Relaxed surfaces of In2Si2O7 (C2/m)

Miller indices refer to the conventional cell with roughly a = 6.6 Å, b = 8.6 Å, c = 4.7 Å, beta = 102.9°. A slab's termination, or an adsorbate's site, needn't be the most stable one. Unless it was free, the lattice is the bulk crystal's, which may come from another functional.

A (110) slab (4 In, 14 O and 4 Si atoms), relaxed in r2SCAN:
22
Lattice="4.7107 0 0 0.738 5.399 0 0 0 23.5752" pbc="T T F"
O 2.199 1.76 7.043
O 4.565 4.879 7.279
In 0.8 3.11 7.727
Si 3.087 0.757 7.981
O 4.194 1.751 8.737
O 2.102 0.18 9.151
O 1.461 3.376 9.696
Si 2.346 4.595 10.332
In 4.722 2.103 10.803
O 3.617 3.949 11.103
O 0.707 0.142 11.313
O 3.266 1.364 12.262
O 1.094 2.955 12.473
In 4.699 4.801 12.772
Si 2.365 2.31 13.243
O 3.25 3.528 13.88
O 1.87 1.325 14.424
O 5.228 5.153 14.838
Si 0.886 0.749 15.594
In 3.911 3.795 15.848
O 4.857 2.025 16.296
O 2.512 5.144 16.532

A (20-1) slab (16 In, 56 O and 16 Si atoms), relaxed in r2SCAN with the first 34 atoms held:
88
Lattice="6.7031 0 0 -2.2843 13.2101 0 0 0 26.2538" pbc="T T F"
O 4.533 1.827 11.453
Si 3.292 2.872 11.548
O 3.391 8.432 11.453
Si 2.15 9.477 11.548
In -0.062 2.222 11.638
In 3.361 6.287 11.638
In -1.204 8.827 11.638
In 2.219 12.892 11.638
Si 0.007 5.637 11.727
Si -1.135 12.242 11.727
O 6.612 0.077 11.823
O 5.469 6.682 11.823
O -0.358 4.187 12.386
O 1.375 6.244 12.386
O -1.5 10.792 12.386
O 0.232 12.849 12.386
O 3.046 3.079 13.127
O 1.904 9.684 13.127
O -0.254 1.972 13.868
O 3.575 6.52 13.868
O -1.396 8.577 13.868
O 2.432 13.125 13.868
O -0.52 6.081 14.431
O -1.662 12.687 14.431
Si 6.084 0.521 14.527
Si 4.942 7.126 14.527
In -0.55 3.937 14.616
In 1.588 6.476 14.616
In -1.692 10.542 14.616
In 0.446 13.081 14.616
Si 2.799 3.287 14.706
Si 1.657 9.892 14.706
O 1.558 4.331 14.801
O 0.416 10.937 14.801
O 5.238 0.36 7.343
O 1.829 0.138 7.988
O 5.667 4.833 8.015
O 0.712 6.863 8.046
O 4.613 11.138 8.046
O 1.665 4.275 8.231
O 0.575 10.85 8.186
In 2.653 11.645 8.319
O 3.756 2.417 8.534
Si -0.75 11.875 8.547
Si 4.954 1.249 8.644
Si 0.393 5.359 8.552
O 2.669 9.105 8.605
In 1.612 2.027 8.682
In 3.787 4.537 8.705
In 0.554 8.78 8.698
O 6.296 1.985 9.334
Si 3.714 8.187 9.333
O 3.442 6.619 9.468
O -1.477 8.655 9.488
O 4.387 0.023 9.614
O 0.374 5.346 10.194
O -0.771 11.899 10.19
O 1.911 2.326 10.859
O 3.65 4.327 10.876
O 0.813 8.806 10.884
O 2.522 10.882 10.877
O 2.427 1.882 15.376
O 4.137 3.957 15.37
O 1.299 8.436 15.378
O 3.038 10.438 15.395
O 5.721 0.865 16.063
O 4.575 7.418 16.06
O 0.562 12.741 16.64
O -0.277 4.109 16.766
O 1.507 6.145 16.785
Si 1.235 4.576 16.921
O -1.346 10.778 16.92
In 1.162 8.227 17.549
O 2.281 3.659 17.649
In 4.396 3.984 17.556
In 3.337 10.737 17.572
Si -0.005 11.514 17.61
Si 5.699 0.888 17.707
Si 4.556 7.405 17.701
O 1.193 10.346 17.72
In 2.296 1.118 17.935
O 3.284 8.488 18.023
O 4.375 1.913 18.068
O 0.336 1.626 18.208
O 4.238 5.901 18.208
O -0.717 7.931 18.239
O 3.12 12.625 18.266
O -0.289 12.403 18.911
